Relaxed point defects in Ba5Nb2O10 (Cmc21)

Each is one defect in a periodic cell, named by the atoms that it adds and removes. Nearby atoms may have rearranged, and its site needn't be the most stable one. Unless it was free, the lattice is the bulk crystal's, which may come from another functional.

One interstitial P atom (Ba30Nb12O60P, charge -3), loosely relaxed in r2SCAN:
103
Lattice="-9.0668 -5.3011 0 9.0668 -5.3011 0 0 0 18.1957" pbc="T T T"
O -6.034 -5.457 0.062
O -1.54 -2.993 0.239
O 4.61 -2.95 0.318
O 1.363 -2.784 0.279
O -1.526 -8.34 0.411
O -4.59 -3.036 0.513
O 1.566 -8.317 0.558
Ba 6.251 -6.907 2.029
Ba -0.224 -6.919 2.111
Ba -6.022 -6.919 2.225
O 4.022 -5.739 2.324
O -3.141 -6.151 2.388
O -0.212 -0.75 2.416
P 2.448 -5.132 2.509
Ba 5.831 -3.497 2.883
Ba 0.095 -3.337 2.879
Ba 3.064 -8.44 2.961
O -2.017 -2.941 4.413
O 1.077 -8.053 4.48
O -6.05 -5.366 4.503
O 6.215 -5.486 4.574
O -0.224 -5.414 4.566
O 4.284 -2.717 4.728
O -1.676 -7.884 4.79
Ba 0.001 -10.545 4.921
Ba -3.157 -5.402 4.88
O 1.251 -2.423 4.917
O 4.302 -7.674 5.002
Ba 3.09 -5.196 5.341
Nb -0.132 -7.02 5.546
Nb -3.013 -1.797 5.552
Nb 2.898 -1.703 5.738
O 1.333 -6.408 6.914
O -1.566 -1.214 6.898
O -4.595 -6.22 6.99
Ba 2.98 -8.847 7.096
Ba -3.056 -8.714 7.08
O -0.212 -8.579 7.146
O -1.35 -6.147 7.087
O 4.885 -5.992 7.128
O -7.419 -5.875 7.085
Ba -0.077 -3.528 7.093
O -3.192 -3.271 7.149
O 2.801 -3.391 7.154
Nb -6.07 -6.981 8.349
Nb -0.028 -7.037 8.483
Nb 6.025 -6.994 8.488
Ba -9.033 -5.282 9.13
Ba -3.101 -5.268 9.106
Ba 2.99 -5.207 9.127
O 0.208 -5.289 9.324
O -4.554 -7.831 9.375
O 1.46 -7.807 9.421
O -5.859 -5.275 9.435
O 6.373 -5.299 9.378
O 4.537 -7.551 9.544
O -1.604 -2.559 9.457
O 1.475 -2.339 9.503
O -1.46 -7.597 9.623
Ba -0.034 -3.613 11.149
Ba -6.046 -3.656 11.224
Ba 5.947 -3.625 11.168
O 0.326 -9.857 11.603
O 3.289 -4.57 11.561
O -3.123 -4.511 11.588
Ba 3.034 -1.866 11.709
Ba 0.073 -7.278 11.881
Ba -3.071 -1.923 11.871
O 0.096 -5.1 13.47
O 6.141 -5.087 13.512
O -5.999 -5.099 13.606
O -1.323 -2.527 13.619
O -4.362 -7.798 13.687
O -1.593 -7.771 13.71
O 1.469 -2.533 13.698
O 1.661 -7.808 13.844
O 4.443 -7.795 13.839
Ba 3.057 -5.301 13.947
Ba -9.007 -5.331 13.995
Ba -3.028 -5.326 13.969
Nb -2.986 -8.814 14.577
Nb 0.045 -3.524 14.551
Nb -6.012 -3.544 14.701
O -1.336 -4.327 15.878
O 4.704 -4.266 15.914
O -1.601 -9.556 15.953
Ba -0.011 -7.124 16.009
O 1.394 -4.294 15.964
Ba -2.937 -1.891 16.01
Ba 3.038 -1.799 16.03
O -7.385 -4.338 16.057
O -4.647 -4.303 16.064
O -0.041 -2.016 16.123
O -2.97 -7.302 16.212
O 3.013 -7.358 16.326
Nb -0.009 -3.622 17.5
Nb 6.098 -3.598 17.527
Nb -6.062 -3.617 17.669
Ba 3.109 -5.265 17.906
O 6.085 -5.448 18.076
Ba -3.059 -5.358 18.165
O -0.073 -5.424 18.172
Ba 0.045 -0.091 18.151

One interstitial P atom (Ba30Nb12O60P, charge -1), loosely relaxed in r2SCAN:
103
Lattice="-9.0668 -5.3011 0 9.0668 -5.3011 0 0 0 18.1957" pbc="T T T"
O -6.357 -5.385 0
Ba 3.056 -5.424 0.025
O 5.908 -5.442 0.093
O -1.429 -2.726 0.13
O -4.65 -2.982 0.267
O 1.517 -8.086 0.435
O 1.473 -3.136 0.447
O 4.476 -2.996 0.362
O -1.633 -8.426 0.492
Ba -6.2 -6.895 2.036
Ba -0.378 -6.813 2.015
Ba -3.067 -1.889 2.05
P -3.472 -5.751 2.39
O -2.169 -4.645 2.423
O 0.115 -0.772 2.438
O 3.552 -6.002 2.5
Ba 3.018 -8.684 2.809
Ba 5.849 -3.656 2.798
Ba -0.026 -3.358 2.835
O 0.15 -5.582 4.431
O -1.355 -8.097 4.54
O -6.187 -5.563 4.5
O 6.179 -5.549 4.486
O 4.403 -2.878 4.75
O -4.368 -2.797 4.729
O 1.482 -8.138 4.762
O 1.615 -2.868 4.77
Ba 3.015 -5.339 4.939
O -1.494 -2.757 4.891
Ba 0.016 -0.043 4.913
Ba -2.943 -5.176 5.174
Nb 0.012 -7.146 5.491
Nb 3.023 -1.815 5.549
Nb -2.987 -1.773 5.582
O -1.318 -6.338 6.903
Ba -3.02 -8.827 7.006
Ba 3.017 -8.811 7.002
O -4.7 -6.312 6.951
O 1.363 -6.335 6.96
O 4.711 -6.289 6.952
O 7.391 -6.266 7.036
Ba 0.08 -3.48 7.034
O 1.658 -1.053 6.984
O -0.021 -8.649 7.126
O -3.03 -3.317 7.229
O 3.038 -3.341 7.22
Nb 0.018 -7.046 8.436
Nb -6.04 -7.042 8.484
Nb 6.054 -7.026 8.505
Ba 0.008 -10.584 9.074
Ba -3.018 -5.31 9.113
Ba 3.042 -5.305 9.09
O -0.032 -5.267 9.23
O -6.032 -5.234 9.221
O 5.992 -5.235 9.266
O -1.479 -7.708 9.449
O -4.553 -7.656 9.529
O 1.464 -7.712 9.495
O 4.562 -7.669 9.53
O -1.553 -2.352 9.566
O 1.564 -2.368 9.553
Ba -6.07 -3.689 11.177
Ba 0.011 -3.68 11.18
Ba 6.065 -3.682 11.193
O -0.035 -9.839 11.533
O -3.025 -4.597 11.547
O 3.109 -4.582 11.541
Ba -0.028 -7.251 11.849
Ba 3.069 -1.972 11.884
Ba -3.056 -1.947 11.885
O -6.12 -5.116 13.519
O -0.004 -5.125 13.51
O 6.041 -5.131 13.542
O 1.701 -7.791 13.624
O -1.236 -2.453 13.569
O -4.347 -7.808 13.74
O -1.568 -7.892 13.789
O 4.495 -7.913 13.797
O 1.538 -2.651 13.755
Ba -3.043 -5.347 13.941
Ba 3.016 -5.322 13.986
Ba 0.007 -0.011 13.964
Nb 3.009 -8.839 14.598
Nb 6.062 -3.573 14.638
Nb 0.013 -3.529 14.562
O -1.424 -4.177 15.851
O 1.538 -9.478 15.956
Ba 0.02 -7.105 15.972
Ba 6.027 -7.05 16.046
O -4.817 -4.429 15.976
O 1.306 -4.418 15.992
O 7.346 -4.409 16.032
O 4.644 -4.313 15.982
Ba 3.025 -1.851 16.022
O 0.173 -2.019 16.141
O -2.986 -7.359 16.248
O 3.008 -7.317 16.18
Nb 2.862 -8.883 17.538
Nb 0.048 -3.599 17.492
Nb 5.97 -3.628 17.583
Ba -3.042 -5.15 17.786
O -0.235 -5.405 18.115
Ba -0.106 -0.082 18.164

One interstitial P atom (Ba30Nb12O60P, charge +1), loosely relaxed in r2SCAN:
103
Lattice="-9.0668 -5.3011 0 9.0668 -5.3011 0 0 0 18.1957" pbc="T T T"
Ba -3.065 -5.348 0.023
Ba 0.013 -0.037 0.022
O -6.201 -5.331 0.147
O 5.889 -5.335 0.116
O 1.541 -8.091 0.256
O -0.341 -5.29 0.341
O 4.603 -2.768 0.274
O -4.579 -2.973 0.384
O -1.574 -8.306 0.502
O 1.515 -3.08 0.507
O -1.4 -2.671 0.456
Ba 0.13 -6.974 2.092
Ba 5.862 -6.917 2.056
Ba -6.119 -6.872 2.151
O 2.945 -6.131 2.411
O -3.584 -5.907 2.513
O 0.472 -0.59 2.475
Ba 2.977 -8.793 2.783
Ba -3.188 -8.5 2.777
Ba -0.022 -3.271 2.81
O 6.003 -5.413 4.335
O -0.017 -5.4 4.422
O -1.825 -2.76 4.497
O 1.28 -8.013 4.588
O -1.537 -7.9 4.592
O 4.472 -7.914 4.642
O -6.053 -5.467 4.686
Ba 0.001 -10.496 4.83
Ba 2.932 -5.319 4.827
O 4.236 -2.847 4.82
O 1.433 -2.635 4.838
Ba -3.172 -5.207 4.925
Nb 5.957 -6.966 5.437
Nb -0.094 -6.991 5.481
Nb 2.894 -1.766 5.69
O -1.679 -0.989 6.756
Ba -3.089 -8.744 6.873
Ba 2.98 -8.692 6.949
O 1.356 -6.271 6.873
O -1.354 -6.134 6.914
O 4.675 -6.145 6.869
Ba -0.164 -3.512 6.889
O -0.125 -8.47 7.02
O -3.199 -3.224 7.044
O -4.663 -6.504 7.099
O -7.35 -6.018 7.097
O 2.598 -3.129 7.427
Nb 5.995 -6.974 8.382
Nb 0.067 -6.912 8.426
Ba -0.225 -10.423 8.646
Nb -6.012 -6.819 8.608
Ba -2.891 -5.172 9.071
Ba 3.015 -5.218 9.091
O 6.104 -5.148 9.07
O -5.606 -5.054 9.167
O 0.102 -5.147 9.175
O -1.563 -2.451 9.224
O 1.501 -7.684 9.404
O -1.375 -7.61 9.513
O 4.602 -7.492 9.547
O 4.255 -2.54 9.695
O 1.428 -1.485 10.001
Ba -2.8 -8.947 11.126
Ba -5.852 -3.574 11.2
Ba -0.031 -3.556 11.232
P -8.163 -5.757 11.271
O 8.351 -5.716 11.285
O -2.593 -4.507 11.534
O 2.331 -4.924 11.595
Ba 0.229 -6.926 11.888
Ba -2.89 -1.916 11.893
Ba 3.111 -2.313 12.133
O 5.749 -5.094 13.469
O -1.341 -8.317 13.591
O 1.792 -7.938 13.603
O -5.922 -5.221 13.575
O -4.069 -7.633 13.734
O -0.112 -5.207 13.763
O -4.45 -2.732 13.796
O -1.172 -2.479 13.786
Ba -2.941 -5.26 14.01
Ba 3.026 -5.433 14.13
O 1.701 -2.907 14.123
Ba 0.094 -0.099 14.219
Nb -2.914 -8.897 14.574
Nb -5.947 -3.634 14.598
Nb 0.037 -3.592 14.763
O 1.675 -9.578 15.988
O 7.36 -4.492 16.028
O 4.684 -4.179 15.972
Ba 0.041 -7.125 16.13
O -4.704 -4.441 16.09
O -1.426 -4.151 16.125
O -2.725 -7.345 16.186
O 3.138 -7.333 16.162
Ba -5.939 -7.116 16.172
Ba -3.002 -1.852 16.155
O 1.209 -4.593 16.262
O 0.19 -2.025 16.31
Nb -6.052 -3.586 17.529
Nb 6.063 -3.562 17.536
Nb -0.006 -3.588 17.672
Ba 3.057 -5.339 18.154

One interstitial P atom (Ba30Nb12O60P, charge +3), loosely relaxed in r2SCAN:
103
Lattice="-9.0668 -5.3011 0 9.0668 -5.3011 0 0 0 18.1957" pbc="T T T"
O -1.615 -8.086 0.037
O -1.675 -2.761 0.024
Ba 2.92 -5.229 0.102
O 5.944 -5.212 0.207
O 0.142 -5.084 0.306
O 1.241 -2.46 0.319
O -4.517 -7.916 0.39
O 1.53 -7.93 0.583
O -6.876 -5.492 0.69
O -4.83 -3.652 0.858
P 1.593 -1.433 1.524
Ba -0.607 -7.003 2.054
Ba -3.048 -2.134 2.118
O 0.185 -0.986 2.114
Ba -4.743 -6.019 2.347
O -2.332 -5.129 2.416
O 3.765 -5.792 2.519
Ba 5.609 -3.987 2.751
Ba 2.679 -8.12 3.039
Ba 0.072 -3.735 2.951
O 0.661 -5.988 4.179
O 6.339 -5.664 4.45
O -6.142 -5.489 4.395
O -1.398 -7.971 4.484
O -4.571 -7.865 4.525
O -4.325 -2.86 4.623
O -1.499 -2.913 4.786
O 1.587 -2.854 4.862
Ba 0.014 -0.175 4.957
O 1.355 -8.565 5.08
Ba -2.899 -5.294 5.147
Ba 3.063 -5.214 5.149
Nb 0.062 -7.249 5.521
Nb -6.052 -7.04 5.464
Nb -2.954 -1.887 5.567
O -1.211 -6.25 6.834
O 1.422 -6.42 6.941
O -7.353 -6.287 6.942
O -4.687 -6.273 6.895
O 4.793 -6.32 6.894
Ba -2.979 -8.82 7.003
O -1.58 -1.11 6.996
Ba -5.98 -3.551 7.099
Ba 0.049 -3.464 7.13
O 3.166 -3.339 7.093
O -0.231 -8.644 7.207
O -2.997 -3.371 7.188
Nb -5.986 -7.064 8.403
Nb 0.026 -7.044 8.461
Nb -2.966 -1.75 8.494
Ba -8.994 -5.297 9.089
Ba 3.048 -5.313 9.071
Ba -3.018 -5.308 9.154
O 0.035 -5.254 9.213
O 6.097 -5.249 9.194
O -5.985 -5.309 9.252
O 1.589 -2.437 9.403
O -4.529 -7.725 9.463
O 1.485 -7.743 9.457
O 4.574 -7.656 9.479
O -1.437 -7.597 9.598
O -1.576 -2.426 9.623
Ba 6.05 -3.68 11.117
Ba -6.044 -3.756 11.195
Ba 0.179 -3.699 11.152
O 2.843 -4.577 11.536
O 0.312 -9.865 11.568
O -3.528 -4.645 11.583
Ba 3.059 -1.882 11.802
Ba 0.152 -7.285 11.882
Ba -3.122 -2.036 11.883
O -1.738 -7.842 13.547
O 5.944 -5.151 13.525
O 0.034 -5.158 13.592
O 1.323 -2.516 13.609
O -6.131 -5.14 13.746
O -1.522 -2.703 13.726
O 4.471 -2.65 13.75
Ba -0.001 -10.596 13.927
Ba -3.06 -5.31 13.939
O 4.396 -7.899 13.975
Ba 2.996 -5.283 13.951
O 1.561 -7.876 14.076
Nb -3.062 -8.808 14.519
Nb 0.009 -3.503 14.532
Nb -6.054 -3.597 14.801
Ba 6.011 -6.911 15.939
O 7.267 -4.32 15.894
O -3.124 -7.279 16.045
Ba -0.116 -7.06 16.026
O -1.312 -4.428 16.037
O 1.342 -4.168 16.044
O -0.093 -1.948 16.041
Ba 2.955 -1.802 15.965
O 4.588 -4.295 16.063
O 1.567 -9.561 16.304
O -4.91 -4.502 16.281
O 3.204 -7.336 16.619
Nb -0.14 -3.52 17.429
Nb 5.819 -3.504 17.486
Nb 2.814 -8.84 17.757
Ba -2.947 -5.264 17.853
Ba 8.694 -5.234 17.875

One interstitial P atom (Ba30Nb12O60P, charge +5), loosely relaxed in r2SCAN:
103
Lattice="-9.0668 -5.3011 0 9.0668 -5.3011 0 0 0 18.1957" pbc="T T T"
O 5.732 -5.633 0.116
Ba 0.035 -0.063 0.137
O 1.549 -8.228 0.214
O -1.85 -8.368 0.567
O -4.748 -3.456 0.6
O -1.033 -2.76 0.755
O 1.602 -3.777 0.997
O 4.075 -3.499 1.055
P 2.873 -4.037 1.871
Ba -0.315 -6.53 2.104
Ba -5.416 -6.262 2.111
Ba -3.227 -1.985 2.056
O 3.001 -5.534 2.205
O -2.812 -5.873 2.364
O -8.275 -5.436 2.631
Ba 2.482 -8.586 2.868
Ba -2.959 -8.695 2.971
Ba 0.218 -2.61 3.063
O 2.736 -3.243 3.176
O 6.23 -5.521 4.331
O -4.308 -2.662 4.445
O -1.062 -7.873 4.475
O -5.929 -5.336 4.51
O 0.186 -5.219 4.519
O -4.327 -7.786 4.907
Ba -2.834 -5.076 4.881
O -1.476 -2.696 4.885
O 1.712 -7.649 4.992
Ba 3.059 -5.19 5.139
Ba -0.002 -10.314 5.165
Nb 6.056 -7.007 5.506
Nb 0.076 -6.8 5.589
Nb -5.682 -6.758 5.715
O 1.64 -1.163 6.737
O 4.662 -6.298 6.855
O -1.363 -6.215 6.897
O 7.323 -6.097 6.994
O -4.685 -5.922 7.044
O 3.143 -3.174 7.032
Ba 3.081 -8.629 7.089
O 0.068 -8.475 7.143
O 1.301 -6.032 7.146
O -3.006 -3.23 7.121
Ba -2.943 -8.723 7.166
Ba -0.13 -3.465 7.209
Nb 6.041 -6.978 8.449
Nb -0.009 -6.978 8.532
Nb 2.845 -1.743 8.51
Ba 3.032 -5.254 9.14
Ba -3.013 -5.237 9.118
Ba -0.121 -10.468 9.168
O -6.411 -5.265 9.203
O 5.841 -5.215 9.229
O -0.25 -5.234 9.331
O -1.549 -7.731 9.408
O 4.561 -7.727 9.446
O -4.675 -7.572 9.457
O 1.467 -2.568 9.458
O -1.556 -2.283 9.493
O 1.376 -7.608 9.68
Ba -6.007 -3.645 11.137
Ba 5.926 -3.692 11.196
Ba -0.186 -3.713 11.271
O -0.593 -9.902 11.597
O 3.231 -4.586 11.58
O -2.746 -4.502 11.567
Ba 2.911 -2.028 11.835
Ba -0.227 -7.309 11.932
Ba -3.003 -1.845 11.871
O -6.05 -5.238 13.461
O 1.629 -7.944 13.568
O 4.425 -8.002 13.663
O -4.426 -7.819 13.677
O -0.09 -5.166 13.749
O 5.964 -5.149 13.712
O 1.339 -2.616 13.745
Ba 2.948 -5.447 13.871
Ba -3.032 -5.277 13.92
O -1.427 -2.544 13.881
Ba 8.918 -5.33 13.972
O -1.634 -7.922 14.062
Nb -6.1 -3.654 14.512
Nb -0.004 -3.535 14.698
Nb 5.864 -3.52 14.667
Ba 2.942 -1.794 15.847
O 1.575 -9.673 15.879
Ba -3.134 -1.861 15.861
Ba 0.06 -7.326 16.021
O -4.757 -4.519 15.988
O 4.586 -4.454 16.04
O 3.101 -7.552 16.093
O 1.327 -4.356 16.121
O 7.346 -4.471 16.247
O -1.472 -4.057 16.235
O -3.335 -7.538 16.422
O 0.202 -2.084 16.424
Nb -6.103 -3.853 17.483
Nb 6.07 -3.922 17.539
Nb -0.06 -3.692 17.601
Ba 2.944 -5.712 17.673
Ba -2.989 -5.459 17.942
O -0.267 -5.54 18.019
O -6.385 -5.655 18.056

One interstitial P atom (Ba30Nb12O60P, atomic moments summing to 0.6 μB), loosely relaxed in r2SCAN:
103
Lattice="-9.0668 -5.3011 0 9.0668 -5.3011 0 0 0 18.1957" pbc="T T T"
O -6.323 -5.393 0.005
O 5.908 -5.394 0.12
O -1.435 -2.74 0.159
O -4.627 -3.004 0.282
O 1.534 -8.106 0.438
O 4.516 -2.902 0.408
O -1.627 -8.372 0.5
O 1.47 -3.163 0.452
Ba -6.307 -6.891 2.047
Ba -0.239 -6.879 2.02
Ba -3.072 -1.844 2.035
P -3.442 -5.739 2.403
O -2.254 -4.638 2.418
O 0.162 -0.765 2.428
O 3.529 -6.011 2.487
Ba 3.03 -8.673 2.809
Ba 5.873 -3.67 2.8
Ba -0.039 -3.365 2.837
O 0.124 -5.566 4.427
O -1.362 -8.078 4.532
O 6.195 -5.57 4.466
O -6.112 -5.546 4.483
O 1.467 -8.124 4.729
O -4.359 -2.817 4.723
O 1.645 -2.843 4.722
O 4.444 -2.831 4.723
Ba 3.012 -5.33 4.943
O -1.504 -2.8 4.878
Ba 0.024 -0.029 4.914
Ba -2.969 -5.193 5.27
Nb 0.009 -7.135 5.49
Nb 3.039 -1.803 5.541
Nb -2.978 -1.787 5.574
O -1.323 -6.327 6.907
O 4.721 -6.304 6.936
Ba -3.009 -8.829 7.024
Ba 3.008 -8.793 7.016
O -4.684 -6.312 6.959
O 1.36 -6.334 6.95
Ba 0.089 -3.478 7.041
O -1.666 -0.987 7.017
O 1.676 -1.044 6.956
O -0.029 -8.641 7.108
O -3.022 -3.34 7.223
O 3.052 -3.337 7.188
Nb 0.017 -7.048 8.44
Nb -6.032 -7.049 8.479
Nb 6.058 -7.037 8.501
Ba 0.01 -10.583 9.073
Ba -3.012 -5.312 9.133
Ba 3.041 -5.304 9.09
O -0.025 -5.274 9.234
O -6.039 -5.247 9.219
O 5.999 -5.246 9.252
O -1.477 -7.717 9.447
O -4.556 -7.675 9.525
O 1.467 -7.725 9.481
O 4.562 -7.68 9.513
O 1.561 -2.392 9.519
O -1.551 -2.36 9.558
Ba -6.067 -3.693 11.172
Ba 0.008 -3.684 11.18
Ba 6.071 -3.695 11.194
O -0.046 -9.849 11.531
O -3.04 -4.581 11.546
O 3.088 -4.59 11.542
Ba -0.023 -7.258 11.85
Ba 3.055 -1.985 11.88
Ba -3.057 -1.949 11.883
O -6.117 -5.12 13.521
O -0.029 -5.129 13.52
O 1.683 -7.799 13.644
O 6.026 -5.138 13.569
O -1.268 -2.459 13.603
O -4.367 -7.819 13.746
O -1.584 -7.898 13.78
O 4.478 -7.905 13.789
O 1.51 -2.657 13.757
Ba -3.049 -5.347 13.927
Ba 3.01 -5.321 13.989
Ba -0.001 -0.009 13.961
Nb 3.006 -8.841 14.593
Nb 6.053 -3.569 14.641
Nb -0.006 -3.535 14.571
O -1.45 -4.194 15.877
O 1.556 -9.503 15.966
Ba 0.021 -7.109 15.97
Ba 6.021 -7.042 16.033
O -4.8 -4.42 15.975
O 1.28 -4.436 16.007
O 7.343 -4.381 16.049
O 4.637 -4.285 16.017
Ba 3.01 -1.828 16.004
O -2.986 -7.337 16.242
O 3.013 -7.322 16.188
O 0.152 -2.031 16.159
Nb 2.886 -8.891 17.535
Nb 0.034 -3.613 17.504
Nb 5.972 -3.585 17.592
Ba -3.045 -5.168 17.74
Ba -0.106 -0.065 18.134
O -0.269 -5.411 18.16
Ba 3.067 -5.407 18.193

One interstitial P atom (Ba30Nb12O60P, charge +2, atomic moments summing to 0.6 μB), loosely relaxed in r2SCAN:
103
Lattice="-9.0668 -5.3011 0 9.0668 -5.3011 0 0 0 18.1957" pbc="T T T"
Ba -3.073 -5.35 0.024
Ba -0.001 -0.035 0.03
O -6.192 -5.35 0.137
O 5.895 -5.344 0.094
O 1.537 -8.115 0.269
O -0.321 -5.321 0.276
O 4.595 -2.778 0.269
O -4.579 -2.99 0.382
O -1.578 -8.312 0.496
O 1.509 -3.101 0.505
O -1.405 -2.693 0.476
Ba 5.818 -6.907 2.047
Ba 0.147 -6.962 2.075
Ba -6.116 -6.895 2.128
O 2.965 -6.156 2.392
O -3.602 -5.905 2.514
O 0.506 -0.584 2.468
Ba 2.985 -8.826 2.792
Ba -3.179 -8.497 2.752
Ba -0.048 -3.275 2.787
O 6.039 -5.414 4.345
O 0.044 -5.392 4.425
O -1.844 -2.799 4.49
O 1.288 -8.022 4.595
O -1.532 -7.865 4.569
O 4.452 -7.88 4.661
Ba 0.005 -10.484 4.796
O -6.039 -5.471 4.755
Ba 2.943 -5.372 4.809
O 4.227 -2.857 4.815
O 1.381 -2.577 4.808
Ba -3.178 -5.224 4.917
Nb 5.975 -6.981 5.431
Nb -0.086 -6.982 5.475
Nb 2.863 -1.825 5.671
O -1.648 -1.014 6.745
Ba -3.044 -8.802 6.831
Ba 2.983 -8.682 6.95
O 1.379 -6.317 6.899
O -1.322 -6.113 6.9
O 4.72 -6.117 6.882
Ba -0.168 -3.539 6.869
O -0.154 -8.485 7.008
O -4.569 -6.528 7.144
O -3.205 -3.221 7.057
O -7.281 -6.016 7.164
O 2.602 -3.128 7.366
Nb 5.993 -6.962 8.389
Nb 0.069 -6.946 8.425
Nb -5.885 -6.8 8.539
Ba -0.226 -10.462 8.582
Ba 2.999 -5.203 9.09
Ba -2.838 -5.127 9.068
O 6.168 -5.147 9.089
O 0.107 -5.178 9.182
O -1.56 -2.447 9.239
O -5.571 -5.088 9.26
O 1.459 -7.764 9.43
O -1.413 -7.586 9.492
O 4.595 -7.455 9.554
O 4.156 -2.649 9.708
O 1.385 -1.483 10.117
Ba -2.825 -8.907 11.113
P -8.102 -5.699 11.236
Ba -5.752 -3.56 11.25
Ba -0.063 -3.621 11.245
O 8.463 -5.622 11.361
O -2.687 -4.453 11.535
O 2.303 -4.904 11.604
Ba 0.246 -6.955 11.905
Ba -2.869 -1.861 11.914
Ba 3.154 -2.333 12.167
O 5.676 -5.048 13.424
O -1.36 -8.336 13.558
O 1.766 -7.964 13.617
O -5.93 -5.216 13.58
O -0.142 -5.171 13.719
O -4.065 -7.587 13.768
O -4.484 -2.706 13.772
O -1.223 -2.447 13.809
Ba -2.954 -5.241 14.021
Ba 3.003 -5.441 14.144
O 1.611 -2.796 14.062
Ba 0.095 -0.082 14.278
Nb -5.949 -3.635 14.614
Nb 6.143 -3.592 14.568
Nb 0.006 -3.581 14.759
O 1.675 -9.583 16.003
O 7.349 -4.497 16.005
O 4.674 -4.18 15.965
O -4.7 -4.432 16.081
O -1.439 -4.148 16.121
O -2.719 -7.348 16.186
O 3.121 -7.338 16.167
Ba -5.956 -7.118 16.164
Ba 0.036 -7.117 16.155
O 1.215 -4.552 16.208
Ba -3.021 -1.852 16.162
O 0.167 -2.017 16.326
Nb -6.057 -3.599 17.54
Nb 6.054 -3.561 17.527
Nb -0.018 -3.58 17.667
Ba 3.047 -5.339 18.137

One interstitial P atom (Ba30Nb12O60P, charge +4, atomic moments summing to 0.9 μB), loosely relaxed in r2SCAN:
103
Lattice="-9.0668 -5.3011 0 9.0668 -5.3011 0 0 0 18.1957" pbc="T T T"
Ba 0.029 -0.087 0.091
O 1.534 -8.21 0.233
O 5.726 -5.525 0.166
O -1.84 -8.296 0.535
O -4.767 -3.44 0.607
O -1.089 -2.683 0.698
O 1.504 -3.939 1.148
O 3.963 -3.462 1.164
Ba -0.314 -6.456 2.041
P 2.807 -4.067 1.99
Ba -3.262 -1.962 2.016
Ba -5.432 -6.277 2.113
O -2.821 -5.862 2.348
O 3.058 -5.554 2.32
O -8.275 -5.417 2.614
Ba -2.925 -8.734 2.918
Ba 2.448 -8.581 2.866
Ba 0.145 -2.568 3.019
O 2.627 -3.249 3.282
O 6.296 -5.544 4.33
O -1.005 -7.911 4.421
O -4.274 -2.682 4.444
O -5.97 -5.35 4.526
O 0.182 -5.25 4.52
O -4.286 -7.752 4.848
Ba -2.821 -5.097 4.861
O -1.444 -2.728 4.937
O 1.759 -7.641 5.025
Ba 0.036 -10.352 5.172
Ba 3.057 -5.208 5.172
Nb 6.08 -7.026 5.506
Nb 0.084 -6.837 5.572
Nb -5.669 -6.793 5.699
O 1.643 -1.275 6.72
O -1.352 -6.252 6.889
O 4.692 -6.311 6.852
O 7.346 -6.106 7.011
O -4.696 -5.926 7.033
Ba 3.108 -8.645 7.108
O 0.094 -8.501 7.13
O -2.993 -3.244 7.137
O 3.254 -3.201 7.052
Ba -2.931 -8.755 7.165
O 1.295 -6.025 7.164
Ba -0.128 -3.493 7.239
Nb 0.01 -6.995 8.53
Nb 6.061 -6.982 8.456
Nb 2.869 -1.771 8.509
Ba -2.996 -5.259 9.122
Ba -0.11 -10.476 9.191
O -6.42 -5.287 9.194
Ba 3.039 -5.274 9.171
O 5.842 -5.22 9.237
O -1.542 -7.762 9.387
O 4.561 -7.722 9.437
O -0.243 -5.28 9.39
O -4.653 -7.553 9.481
O 1.498 -2.622 9.454
O -1.543 -2.29 9.509
O 1.394 -7.66 9.667
Ba -5.947 -3.675 11.15
Ba 5.932 -3.684 11.212
Ba -0.207 -3.703 11.349
O -0.626 -9.908 11.598
O 3.265 -4.591 11.591
O -2.827 -4.49 11.552
Ba -0.199 -7.312 11.927
Ba 2.888 -2.037 11.854
Ba -3.009 -1.809 11.882
O -6.072 -5.22 13.466
O 1.651 -7.917 13.565
O 4.431 -7.993 13.679
O -4.453 -7.798 13.679
O 5.931 -5.136 13.718
O 1.286 -2.597 13.713
O -0.126 -5.186 13.752
O -1.425 -2.519 13.805
Ba 2.922 -5.413 13.902
Ba -3.026 -5.255 13.93
O -1.653 -7.909 14.007
Ba 8.929 -5.372 13.972
Nb -6.092 -3.641 14.527
Nb 5.855 -3.491 14.643
Nb -0.036 -3.553 14.758
Ba -3.099 -1.852 15.84
Ba 2.892 -1.791 15.831
O 1.564 -9.641 15.883
Ba 0.061 -7.3 15.967
O -4.777 -4.497 15.989
O 1.416 -4.336 16.039
O 3.091 -7.517 16.114
O 4.609 -4.407 16.058
O -1.56 -4.049 16.139
O 7.379 -4.462 16.217
O -3.295 -7.498 16.383
O 0.171 -2.016 16.371
Nb 6.121 -3.879 17.494
Nb -6.129 -3.82 17.491
Nb -0.076 -3.693 17.558
Ba 2.949 -5.644 17.691
O -0.256 -5.559 17.922
Ba -2.989 -5.416 17.907
O -6.387 -5.635 18.053
